Relaxed structures from a DFT study of an O vacancy near the interface of Hf0.5Zr0.5O2/SiO2 on Si(001)

They can include metastable forms and reference structures, such as a clean host or a free molecule. Learned potentials proposed many of the starting structures, and made any amorphous part.

A periodic cell (H4Hf17O129Si122Zr16, charge +2), relaxed in r2SCAN:
288
Lattice="10.8885 0 0 0 10.8885 0 1.0861 -0.355 38.0228" pbc="T T T"
O 8.367 8.128 0.18
Si 9.492 9.302 0.252
Si 1.718 1.715 0.401
Si 2.016 7.056 0.409
Si 4.156 9.367 0.412
Si 4.194 3.987 0.532
Si 7.255 6.989 0.509
Si 7.527 1.858 0.584
Si 9.243 3.615 0.602
Si 2.914 0.054 1.63
Si 0.275 8.194 1.554
Si 8.514 0.057 1.689
Si 0.22 2.826 1.812
Si 5.776 2.823 1.809
Si 8.373 5.415 1.818
Si 2.993 5.502 1.838
Si 5.688 8.21 1.755
Si 4.303 1.411 3.032
Si 9.826 6.842 3.02
Si 1.571 9.567 3.014
Si 9.86 1.335 3.145
Si 7.076 9.613 3.051
Si 1.572 4.177 3.166
Si 7.023 4.179 3.248
Si 4.397 6.844 3.168
Si 5.681 0.053 4.412
Si 2.964 2.765 4.437
Si 2.957 8.233 4.409
Si 8.44 8.211 4.386
Si 0.295 -0.007 4.495
Si 8.442 2.739 4.456
Si 0.231 5.543 4.491
Si 5.691 5.518 4.588
Si 1.634 1.398 5.826
Si 7.045 1.401 5.789
Si 4.299 4.118 5.839
Si 9.778 4.128 5.823
Si 1.615 6.887 5.809
Si 7.103 6.891 5.843
Si 9.778 9.54 5.806
Si 4.327 9.58 5.793
Si 8.407 0.031 7.133
Si 2.988 0.048 7.189
Si 0.257 2.764 7.172
Si 5.692 2.761 7.155
Si 2.952 5.509 7.163
Si 8.426 5.487 7.196
Si 0.245 8.201 7.181
Si 5.701 8.233 7.173
Si 4.359 1.414 8.54
Si 9.752 1.396 8.504
Si 7.034 4.119 8.526
Si 1.606 4.152 8.521
Si 4.333 6.845 8.521
Si 1.606 9.561 8.527
Si 7.07 9.589 8.529
Si 9.785 6.847 8.558
Si 11.091 0.011 9.856
Si 5.731 0.061 9.891
Si 8.38 2.741 9.877
Si 2.999 2.818 9.857
Si 5.683 5.479 9.89
Si 11.134 5.479 9.906
Si 2.983 8.211 9.883
Si 8.405 8.213 9.899
Si 1.601 1.415 11.091
Si 9.717 4.12 11.214
Si 1.617 6.852 11.243
Si 7.026 6.852 11.244
Si 4.389 9.569 11.216
Si 7.059 1.393 11.312
Si 4.352 4.136 11.299
Si 9.739 9.569 11.294
Si 3.003 0.118 12.419
Si 11.091 2.687 12.446
Si 2.993 5.542 12.626
Si 8.375 5.497 12.595
Si 11.139 8.203 12.604
Si 8.357 -0.008 12.721
Si 5.709 2.758 12.684
Si 5.712 8.214 12.65
Si 1.553 4.07 13.728
Si 1.702 9.639 13.759
Si 9.816 1.358 13.944
Si 4.311 1.338 13.956
Si 7.047 4.155 14.043
Si 9.761 6.848 13.963
Si 4.283 6.946 14.06
Si 7.024 9.515 14.18
Si 2.646 2.538 15.075
Si 10.969 5.212 15.098
Si 0.585 0.21 15.175
Si 8.76 3.005 15.202
Si 3.303 8.791 15.235
Si 5.875 5.791 15.323
Si 5.115 10.425 15.272
Si 8.254 7.878 15.479
O 1.594 1.413 15.637
O 9.878 4.111 15.714
O 7.077 6.793 15.793
H 0.877 5.84 16.176
O 3.078 3.37 16.406
O 8.182 2.228 16.522
O 11.209 10.255 16.564
H 5.39 -0.031 16.673
O 5.127 5.417 16.725
O 2.495 8.641 16.69
O 8.912 8.143 16.973
Si 1.29 9.359 17.527
Si 2.591 3.413 17.944
O 6.469 3.56 17.943
Si 7.861 2.738 18.018
O 10.02 5.938 17.979
O 1.064 3.998 18.063
Si 5.305 4.665 18.129
Si 9.788 7.529 18.198
O 11.229 8.26 18.244
O 2.671 1.923 18.547
O 9.219 3.498 18.53
O 3.817 4.236 18.649
Si 10.5 4.521 18.618
O 1.979 10.266 18.68
O 7.479 1.505 18.967
O 5.922 5.605 19.304
Si 2.06 0.776 19.479
O 9.01 7.746 19.642
O 11.446 1.281 19.869
O 6.659 10.085 19.977
Si 7.537 0.551 20.248
O 10.743 4.782 20.197
O 9.125 0.237 20.466
O 2.933 0.6 20.832
Si 6.356 5.207 20.808
Si 10.396 1.024 21.041
O 7.813 4.582 21.101
Si 9.19 8.003 21.232
Hf 5.988 8.801 21.285
O 5.285 4.147 21.452
O 6.326 6.668 21.537
O 7.072 1.23 21.637
O 10.355 8.975 21.607
O 3.262 5.754 21.708
Zr 9.726 4.477 21.787
O 10.026 2.404 21.894
O 4.147 8.237 21.971
O 7.834 8.575 22.041
O 9.338 6.606 22.107
O 2.826 3.154 22.162
Si 3.893 4.352 22.209
O 1.551 7.687 22.182
O 11.089 0.299 22.327
Si 3.014 7.173 22.417
O 5.404 10.267 22.567
Hf 3.118 1.041 22.722
O 11.295 4.813 23.146
Zr 0.689 9.231 23.138
Zr 7.567 6.608 23.341
O 2.591 9.991 23.317
Hf 6.564 0.852 23.505
O 4.857 1.919 23.553
O 1.607 1.817 23.769
Hf 10.435 1.548 23.926
O 3.851 4.551 23.883
O 6.45 4.979 23.884
O 8.403 1.939 24.032
O 8.851 4.847 23.958
O 3.324 7.169 24.094
O 5.865 7.574 24.116
Zr 4.446 9.18 24.14
Hf 1.836 3.833 24.161
O 11.461 7.828 24.712
Zr 10.42 6.012 24.751
O 8.708 7.427 24.824
O 10.63 10.64 24.765
O 6.306 10.114 24.851
Hf 5.023 5.906 25.036
Zr 7.522 3.59 25.06
O 3.786 0.285 25.156
O 10.967 3.082 25.257
O 1.378 5.462 25.489
O 6.534 1.653 25.552
Zr 4.497 2.228 25.696
O 2.668 3.031 25.925
O 5.58 4.005 26.024
Hf 2.137 7.307 26.039
O 3.706 8.738 26.078
O 6.685 6.276 26.392
O 8.675 9.7 26.538
O 3.746 6.013 26.571
O 9.773 5.973 26.657
Zr 6.921 10.605 26.692
Hf 8.311 7.541 26.817
Hf 10.564 10.446 26.808
O 1.463 0.791 26.901
O 1.266 9.121 26.911
Zr 3.034 10.461 26.95
O 7.996 3.735 26.968
O 9.936 1.467 27.084
Hf 0.917 2.733 27.125
O 4.564 1.038 27.471
O 6.505 8.843 27.611
Zr 6.487 4.931 27.959
O 1.862 6.87 28.089
O 9.944 7.892 28.109
O 7.285 1.098 28.19
O 10.403 3.898 28.274
Hf 8.894 2.5 28.435
O 2.217 3.772 28.358
O 4.874 3.71 28.603
Zr 3.348 5.505 28.562
O 8.017 6.156 28.631
Hf 9.951 5.848 28.821
O 5.185 6.454 28.931
O 2.733 9.689 28.944
O 10.592 10.32 28.935
Zr 11.684 8.492 29.038
Zr 5.641 1.865 29.119
O 7.299 3.439 29.433
Hf 5.748 8.384 29.439
O 0.93 1.821 29.466
O 5.257 10.483 29.71
Hf 2.239 3.061 30.24
O 11.05 6.915 30.207
O 9.248 1.843 30.339
O 3.793 1.616 30.358
O 2.765 5.135 30.445
O 7.354 8.291 30.444
Hf 3.49 10.221 30.646
Zr 10.846 0.45 30.689
O 9.546 4.644 30.826
O 4.38 8.453 31.008
O 0.957 9.324 30.975
O 5.958 2.308 31.204
Zr 7.924 3.207 31.473
O 1.903 0.745 31.756
Si 4.502 2.16 31.82
O 1.04 3.641 31.784
Si 7.695 8.421 32.018
O 3.611 3.426 32.124
Si 10.568 4.496 32.06
O 6.999 4.836 32.22
Hf 11.158 7.836 32.226
O 9.162 7.861 32.261
O 9.826 0.083 32.424
O 2.418 7.179 32.389
O 7.418 9.944 32.475
Zr 2.545 5.164 32.61
O 11.226 5.804 32.717
O 7.804 1.732 32.762
O 6.493 7.556 32.806
O 4.221 1.052 32.942
O 3.172 9.755 32.901
Si 8.351 0.254 33.077
Si 2.701 0.389 33.135
O 4.732 5.901 33.147
Hf 4.072 7.916 33.115
O 9.746 3.601 33.169
Si 6.383 5.926 33.207
O 11.209 8.708 34.008
O 1.957 0.811 34.462
O 2.368 5.21 34.559
O 7.21 5.849 34.604
O 8.091 0.155 34.702
Si 9.94 3.477 34.827
O 3.412 7.599 34.956
O 11.455 2.882 35.177
O 9.254 7.511 35.326
O 8.709 2.595 35.358
O 3.442 2.709 35.424
O 9.662 4.963 35.369
Si 1.922 2.018 35.542
Si 10.755 8.172 35.456
O 6.047 1.8 35.602
Si 8.501 6.098 35.577
Si 2.414 6.463 35.589
Si 7.679 1.38 35.674
O 11.81 7.018 35.876
Si 4.832 2.657 36.262
O 10.814 9.284 36.671
O 5.493 3.992 36.926
O 1.95 1.312 37.002
O 2.858 5.881 37.04
O 7.894 6.022 37.077
O 7.963 0.951 37.192
H 5.857 9.579 37.202
H 10.752 3.725 37.288
O 4.254 2.235 37.861
O 4.148 7.875 37.984

A periodic cell (H4Hf17O129Si122Zr16, charge +2), relaxed in r2SCAN:
288
Lattice="10.8885 0 0 0 10.8885 0 1.0861 -0.355 38.0228" pbc="T T T"
O 2.847 2.766 0.11
Si 4.034 3.882 0.09
O 8.333 8.143 0.234
Si 9.469 9.303 0.224
Si 2.021 7.079 0.342
Si 1.592 1.762 0.351
Si 4.125 9.424 0.372
Si 7.502 1.837 0.504
Si 9.198 3.613 0.547
Si 7.225 6.987 0.485
Si 0.259 8.183 1.534
Si 2.843 0.091 1.581
Si 5.669 2.841 1.59
Si 8.483 0.064 1.683
Si 3.066 5.471 1.66
Si 5.646 8.228 1.723
Si 0.109 2.795 1.819
Si 8.341 5.402 1.792
Si 4.285 1.427 2.921
Si 1.586 4.185 3.011
Si 9.807 6.825 2.972
Si 1.546 9.572 2.967
Si 7.048 9.606 3.011
Si 6.926 4.133 3.12
Si 4.351 6.824 3.082
Si 9.788 1.331 3.157
Si 5.642 0.07 4.356
Si 8.352 2.738 4.424
Si 2.942 2.769 4.357
Si 0.239 5.512 4.418
Si 2.924 8.217 4.365
Si 8.416 8.197 4.356
Si 0.263 -0.018 4.473
Si 5.652 5.497 4.514
Si 9.746 4.121 5.747
Si 4.299 9.577 5.729
Si 1.614 1.403 5.762
Si 6.991 1.39 5.763
Si 4.263 4.11 5.78
Si 1.584 6.87 5.759
Si 7.066 6.864 5.78
Si 9.748 9.527 5.775
Si 2.96 0.044 7.148
Si 8.371 0.022 7.112
Si 0.222 2.756 7.126
Si 5.646 2.757 7.136
Si 2.922 5.497 7.133
Si 5.671 8.222 7.129
Si 8.403 5.477 7.154
Si 0.216 8.184 7.157
Si 4.321 1.404 8.513
Si 9.725 1.387 8.467
Si 1.57 4.14 8.485
Si 7.011 4.109 8.488
Si 4.307 6.838 8.481
Si 9.752 6.834 8.526
Si 1.582 9.554 8.487
Si 7.035 9.57 8.497
Si 11.065 0.002 9.836
Si 2.96 2.806 9.847
Si 5.7 0.049 9.877
Si 8.356 2.731 9.864
Si 5.659 5.472 9.87
Si 11.105 5.468 9.892
Si 2.96 8.205 9.864
Si 8.374 8.198 9.888
Si 1.57 1.399 11.08
Si 9.693 4.109 11.202
Si 1.594 6.844 11.219
Si 6.998 6.837 11.233
Si 4.364 9.554 11.202
Si 7.033 1.38 11.293
Si 4.326 4.127 11.277
Si 9.713 9.559 11.27
Si 2.972 0.104 12.43
Si 11.07 2.676 12.463
Si 2.971 5.537 12.623
Si 8.345 5.476 12.61
Si 11.114 8.191 12.598
Si 8.335 -0.021 12.716
Si 5.685 2.751 12.681
Si 5.689 8.202 12.658
Si 1.537 4.068 13.729
Si 1.675 9.618 13.761
Si 9.791 1.338 13.943
Si 4.288 1.331 13.95
Si 9.743 6.833 13.952
Si 7.018 4.135 14.058
Si 4.255 6.942 14.063
Si 7.01 9.503 14.177
Si 2.63 2.544 15.103
Si 10.951 5.204 15.116
Si 0.563 0.193 15.204
Si 8.734 2.972 15.243
Si 3.281 8.795 15.262
Si 5.107 10.43 15.275
Si 5.846 5.784 15.361
Si 8.256 7.864 15.503
O 1.568 1.41 15.604
O 9.856 4.095 15.681
O 7.067 6.784 15.761
H 0.86 5.833 16.187
O 3.058 3.349 16.433
O 8.19 2.191 16.557
O 11.214 10.254 16.588
H 5.394 -0.021 16.669
O 2.491 8.664 16.709
O 5.097 5.453 16.755
O 8.923 8.119 16.972
Si 1.293 9.374 17.587
O 6.488 3.6 17.854
Si 2.587 3.397 17.995
O 10.033 5.93 17.979
Si 7.854 2.748 18.057
O 1.065 4 18.076
Si 5.316 4.674 18.162
Si 9.789 7.515 18.233
O 11.231 8.253 18.246
O 9.228 3.5 18.515
O 2.666 1.908 18.584
O 3.831 4.221 18.657
Si 10.505 4.523 18.672
O 1.986 10.278 18.72
O 7.407 1.563 19.026
O 5.949 5.591 19.325
Si 2.076 0.777 19.573
O 9 7.751 19.644
O 0.569 1.274 19.924
O 6.64 10.115 20.011
O 10.747 4.793 20.229
Si 7.516 0.58 20.303
O 9.117 0.288 20.432
O 2.952 0.606 20.907
Si 6.391 5.232 20.852
Si 10.377 1.043 21.085
O 7.845 4.586 21.094
Si 9.213 8.031 21.244
Hf 5.999 8.844 21.365
O 5.305 4.183 21.481
O 6.379 6.711 21.534
O 10.417 8.979 21.537
O 7.088 1.233 21.703
O 3.28 5.77 21.718
O 10.031 2.436 21.909
Zr 9.742 4.496 21.862
O 4.151 8.255 21.945
O 9.352 6.635 22.111
O 7.88 8.631 22.062
O 2.879 3.151 22.21
O 1.557 7.685 22.204
Si 3.913 4.377 22.251
O 11.006 0.294 22.379
Si 3.03 7.191 22.432
O 5.392 10.315 22.629
Hf 3.174 1.059 22.832
O 11.323 4.808 23.191
Zr 0.691 9.236 23.153
O 2.576 9.987 23.323
Zr 7.602 6.672 23.387
Hf 6.591 0.876 23.602
O 4.911 1.97 23.646
O 1.605 1.823 23.776
O 3.855 4.606 23.909
O 6.478 5.039 23.866
Hf 10.442 1.56 23.992
O 8.421 1.996 24.049
O 8.876 4.891 23.97
O 3.351 7.207 24.107
O 5.886 7.637 24.103
Hf 1.865 3.831 24.234
Zr 4.437 9.218 24.188
O 11.491 7.838 24.733
Zr 10.448 6.03 24.803
O 10.629 10.644 24.8
O 8.745 7.477 24.856
O 6.261 10.164 24.941
Hf 5.046 5.943 25.04
O 3.725 0.335 25.13
Zr 7.53 3.635 25.082
O 11 3.083 25.315
O 1.408 5.476 25.531
O 6.597 1.689 25.612
Zr 4.555 2.221 25.829
O 2.708 3.021 25.976
O 5.601 4.042 25.98
Hf 2.163 7.318 26.081
O 3.72 8.763 26.106
O 6.717 6.275 26.375
O 3.784 6.035 26.589
O 8.632 9.746 26.607
O 9.784 5.984 26.678
Zr 6.83 -0.25 26.831
Hf 10.536 10.443 26.843
O 1.464 0.784 26.931
Hf 8.306 7.585 26.857
O 1.272 9.114 26.947
O 7.997 3.742 27
Zr 3.031 10.471 26.986
O 9.935 1.47 27.133
Hf 0.925 2.721 27.222
O 4.727 0.864 27.433
O 6.521 8.782 27.636
Zr 6.489 4.918 27.951
O 1.898 6.859 28.127
O 9.957 7.903 28.131
O 7.291 1.125 28.274
O 10.392 3.914 28.286
O 2.239 3.746 28.427
Hf 8.876 2.501 28.478
O 4.906 3.612 28.478
Zr 3.348 5.454 28.576
O 8.013 6.162 28.627
Hf 9.944 5.847 28.836
O 5.207 6.381 28.946
O 10.607 10.323 28.936
O 2.778 9.693 28.974
Zr 11.709 8.5 29.061
Zr 5.618 1.869 29.309
O 0.907 1.856 29.441
O 7.269 3.44 29.515
Hf 5.785 8.309 29.467
O 5.425 10.443 29.741
O 3.738 1.477 29.989
O 11.073 6.902 30.22
Hf 2.357 2.918 30.309
O 9.241 1.863 30.38
O 2.962 5.026 30.495
O 7.397 8.187 30.462
Hf 3.625 10.34 30.609
Zr 10.876 0.471 30.662
O 9.508 4.67 30.814
O 4.43 8.446 30.995
O 0.885 9.339 30.982
O 5.815 2.509 31.429
Zr 7.898 3.214 31.512
O 1.949 0.844 31.681
O 1.024 3.669 31.72
Si 10.552 4.497 32.02
Si 7.712 8.397 32.027
Hf 11.154 7.835 32.209
O 3.474 3.321 32.293
O 7.06 4.892 32.266
O 2.388 7.173 32.334
O 9.164 7.828 32.321
O 9.889 0.086 32.396
O 7.463 9.943 32.409
Zr 2.485 5.138 32.565
O 11.2 5.79 32.727
O 7.797 1.687 32.784
Si 4.825 2.557 32.752
O 3.153 9.782 32.776
O 6.498 7.591 32.851
Si 8.417 0.221 33.027
O 4.25 1.025 32.981
Hf 4.041 7.929 33.023
Si 2.719 0.426 33.069
O 9.741 3.582 33.136
O 4.735 5.917 33.128
Si 6.376 5.962 33.221
O 11.214 8.698 34.011
O 1.885 0.739 34.388
O 2.393 5.213 34.541
O 7.173 5.863 34.646
O 8.295 0.036 34.658
Si 9.973 3.447 34.779
O 3.388 7.646 34.91
O 11.489 2.885 35.132
Si 5.076 2.794 35.196
O 6.207 1.611 35.448
O 3.441 2.544 35.364
O 8.8 2.519 35.356
O 9.64 4.92 35.356
O 9.257 7.484 35.364
Si 10.758 8.151 35.436
Si 1.923 1.947 35.468
Si 2.424 6.486 35.524
Si 7.803 1.257 35.586
Si 8.499 6.068 35.559
O 11.815 7.012 35.889
O 5.408 3.792 36.512
O 10.796 9.268 36.667
O 1.844 1.284 36.962
O 2.881 5.911 36.991
O 8.062 0.828 37.128
O 7.898 5.987 37.08
H 5.857 9.633 37.184
H 10.8 3.722 37.268
O 4.12 7.933 37.96

A periodic cell (H4Hf17O129Si122Zr16, charge +1, net moment 1 μB), relaxed in r2SCAN:
288
Lattice="10.8885 0 0 0 10.8885 0 1.0861 -0.355 38.0228" pbc="T T T"
O 8.377 8.126 0.203
Si 9.508 9.293 0.245
Si 1.737 1.712 0.398
Si 2.025 7.041 0.392
Si 4.168 9.358 0.413
Si 4.204 3.973 0.531
Si 7.27 6.976 0.504
Si 7.542 1.854 0.575
Si 9.258 3.611 0.601
Si 0.288 8.182 1.548
Si 2.927 0.046 1.631
Si 8.528 0.051 1.683
Si 0.234 2.817 1.812
Si 5.791 2.814 1.808
Si 8.384 5.406 1.822
Si 3.001 5.492 1.832
Si 5.7 8.197 1.752
Si 4.317 1.403 3.032
Si 9.839 6.835 3.019
Si 1.581 9.557 3.011
Si 7.088 9.605 3.046
Si 9.87 1.328 3.144
Si 1.583 4.17 3.165
Si 4.404 6.834 3.165
Si 7.033 4.17 3.25
Si 5.692 0.043 4.412
Si 2.974 2.756 4.436
Si 2.966 8.223 4.409
Si 8.45 8.203 4.385
Si 0.304 -0.017 4.493
Si 8.452 2.73 4.458
Si 0.241 5.534 4.492
Si 5.698 5.509 4.587
Si 1.642 1.389 5.825
Si 7.053 1.391 5.791
Si 4.307 4.109 5.84
Si 9.787 4.119 5.825
Si 1.624 6.879 5.811
Si 7.11 6.883 5.841
Si 9.786 9.531 5.806
Si 4.336 9.571 5.794
Si 8.414 0.021 7.136
Si 2.995 0.039 7.189
Si 0.265 2.754 7.173
Si 5.699 2.752 7.157
Si 2.958 5.499 7.166
Si 8.433 5.479 7.196
Si 0.252 8.192 7.183
Si 5.708 8.224 7.175
Si 4.364 1.406 8.543
Si 9.759 1.386 8.507
Si 1.611 4.143 8.525
Si 7.041 4.11 8.529
Si 4.339 6.837 8.524
Si 1.612 9.553 8.529
Si 7.075 9.579 8.533
Si 9.79 6.838 8.56
Si 11.097 0.002 9.86
Si 5.735 0.052 9.894
Si 8.386 2.731 9.881
Si 3.004 2.808 9.863
Si 5.688 5.469 9.893
Si 11.138 5.468 9.911
Si 2.988 8.203 9.886
Si 8.41 8.202 9.904
Si 1.604 1.405 11.099
Si 9.721 4.11 11.222
Si 1.621 6.843 11.246
Si 7.03 6.842 11.25
Si 4.392 9.562 11.22
Si 7.063 1.384 11.316
Si 4.356 4.127 11.305
Si 9.743 9.559 11.298
Si 3.005 0.107 12.428
Si 11.095 2.677 12.456
Si 2.996 5.534 12.632
Si 8.375 5.484 12.604
Si 11.143 8.192 12.609
Si 8.361 -0.018 12.724
Si 5.713 2.749 12.69
Si 5.713 8.207 12.653
Si 1.558 4.062 13.736
Si 1.702 9.628 13.769
Si 4.313 1.33 13.963
Si 9.816 1.347 13.952
Si 9.763 6.836 13.965
Si 7.045 4.145 14.056
Si 4.282 6.945 14.065
Si 7.027 9.505 14.182
Si 2.649 2.531 15.088
Si 10.97 5.202 15.105
Si 0.583 0.198 15.188
Si 8.756 2.988 15.216
Si 5.869 5.787 15.332
Si 3.303 8.789 15.251
Si 5.12 10.418 15.277
Si 8.259 7.868 15.484
O 1.594 1.403 15.63
O 9.878 4.098 15.706
O 7.079 6.784 15.789
H 0.881 5.831 16.179
O 3.073 3.351 16.421
O 8.187 2.208 16.533
O 11.216 10.252 16.578
H 5.401 -0.036 16.676
O 5.101 5.434 16.723
O 2.499 8.649 16.705
O 8.923 8.137 16.965
Si 1.294 9.364 17.556
O 6.469 3.584 17.885
Si 7.848 2.744 18.025
Si 2.585 3.401 17.966
O 10.025 5.934 17.967
O 1.058 3.99 18.064
Si 5.299 4.673 18.128
Si 9.787 7.522 18.206
O 11.23 8.255 18.247
O 9.212 3.499 18.52
O 2.668 1.916 18.573
O 3.816 4.234 18.648
Si 10.496 4.52 18.633
O 1.982 10.269 18.704
O 7.421 1.537 18.983
O 5.923 5.608 19.293
Si 2.062 0.775 19.528
O 8.99 7.74 19.628
O 11.442 1.276 19.886
O 6.629 10.098 19.973
O 10.736 4.789 20.2
Si 7.51 0.561 20.255
O 9.107 0.258 20.413
Si 6.354 5.227 20.807
O 2.928 0.605 20.877
Si 10.365 1.031 21.041
O 7.807 4.59 21.076
Si 9.178 8.013 21.223
Hf 5.972 8.83 21.314
O 5.278 4.171 21.446
O 6.329 6.694 21.517
O 10.363 8.974 21.549
O 7.072 1.218 21.655
O 3.253 5.766 21.693
Zr 9.713 4.485 21.804
O 10 2.417 21.878
O 4.129 8.249 21.937
O 7.836 8.605 22.036
O 9.319 6.618 22.095
O 2.844 3.159 22.18
Si 3.892 4.374 22.219
O 1.535 7.69 22.163
O 11.01 0.292 22.335
Si 3.001 7.186 22.405
O 5.359 10.302 22.577
Hf 3.146 1.049 22.785
O 11.288 4.812 23.137
Zr 0.665 9.23 23.125
Zr 7.554 6.626 23.348
O 2.555 9.988 23.309
Hf 6.551 0.862 23.538
O 4.883 1.964 23.583
O 1.583 1.819 23.748
Hf 10.415 1.556 23.933
O 3.835 4.599 23.88
O 8.836 4.849 23.935
O 6.43 5.002 23.871
O 8.386 1.956 24.027
O 3.309 7.201 24.08
O 5.852 7.6 24.095
Hf 1.841 3.837 24.163
Zr 4.414 9.197 24.151
O 11.433 7.826 24.689
Zr 10.406 6.004 24.755
O 8.693 7.418 24.826
O 10.611 10.647 24.758
O 6.274 10.121 24.862
Zr 7.49 3.603 25.049
Hf 5.014 5.933 25.048
O 3.756 0.301 25.11
O 10.956 3.105 25.246
O 1.372 5.473 25.473
O 6.539 1.65 25.579
Zr 4.509 2.223 25.783
O 2.66 3.032 25.914
O 5.537 4.036 26.022
Hf 2.11 7.32 26.035
O 3.686 8.752 26.076
O 6.668 6.251 26.381
O 8.669 9.688 26.513
O 3.715 6.048 26.564
O 9.773 5.964 26.657
Zr 6.929 10.586 26.71
Hf 8.273 7.512 26.828
Hf 10.541 10.454 26.798
O 1.434 0.808 26.878
O 7.985 3.723 26.937
O 1.229 9.131 26.888
Zr 2.994 10.474 26.937
O 9.919 1.477 27.053
Hf 0.892 2.755 27.116
O 4.49 1.006 27.492
O 6.532 8.806 27.61
Zr 6.426 4.838 27.967
O 1.824 6.906 28.073
O 9.902 7.89 28.117
O 7.305 1.041 28.207
O 2.143 3.865 28.314
O 10.359 3.881 28.269
Hf 8.853 2.478 28.405
Zr 3.357 5.562 28.57
O 7.989 6.125 28.61
O 4.7 3.808 28.801
Hf 9.916 5.832 28.817
O 5.179 6.484 28.925
O 2.684 9.7 28.927
O 10.582 10.342 28.93
Zr 11.646 8.491 29.026
Zr 5.622 1.897 29.084
O 7.286 3.449 29.427
Hf 5.772 8.375 29.443
O 0.995 1.831 29.464
O 5.236 10.427 29.669
Hf 2.31 3.122 30.165
O 11.005 6.925 30.213
O 9.264 1.857 30.324
O 3.794 1.588 30.373
O 2.672 5.229 30.442
O 7.38 8.287 30.46
Hf 3.485 10.203 30.616
Zr 10.876 0.479 30.671
O 9.553 4.629 30.827
O 4.37 8.427 31.002
O 0.95 9.314 30.968
O 5.98 2.313 31.209
Zr 7.924 3.199 31.453
O 1.075 3.615 31.745
O 1.916 0.695 31.773
Si 4.514 2.179 31.797
O 3.658 3.49 32.026
Si 10.602 4.464 32.033
Si 7.711 8.427 32.029
O 7.035 4.844 32.23
Hf 11.162 7.823 32.203
O 9.166 7.858 32.306
O 9.849 0.098 32.415
O 2.417 7.202 32.416
O 7.436 9.954 32.483
Zr 2.552 5.175 32.569
O 11.248 5.781 32.693
O 7.825 1.744 32.778
O 6.503 7.567 32.819
O 3.276 9.787 32.925
O 4.211 1.158 32.996
Si 8.377 0.264 33.066
Si 2.738 0.402 33.138
O 4.752 5.902 33.145
Hf 4.092 7.921 33.103
O 9.797 3.577 33.167
Si 6.4 5.931 33.202
O 11.228 8.7 34.005
O 1.976 0.798 34.474
O 2.379 5.203 34.544
O 7.22 5.857 34.613
O 8.127 0.156 34.701
Si 9.968 3.475 34.813
O 3.44 7.594 34.964
O 11.474 2.877 35.201
O 9.275 7.508 35.349
O 8.737 2.602 35.373
O 3.456 2.71 35.441
O 9.683 4.96 35.361
Si 10.782 8.164 35.446
Si 1.938 2.008 35.54
O 6.072 1.802 35.605
Si 8.521 6.093 35.567
Si 2.436 6.453 35.565
Si 7.709 1.382 35.661
O 11.837 7.018 35.889
Si 4.854 2.655 36.253
O 10.83 9.275 36.674
O 5.509 3.987 36.934
O 1.968 1.305 37.009
O 2.877 5.867 37.029
O 7.921 6.005 37.078
O 7.979 0.95 37.188
H 5.871 9.572 37.207
H 10.772 3.736 37.296
O 4.276 2.227 37.868
O 4.159 7.867 37.994
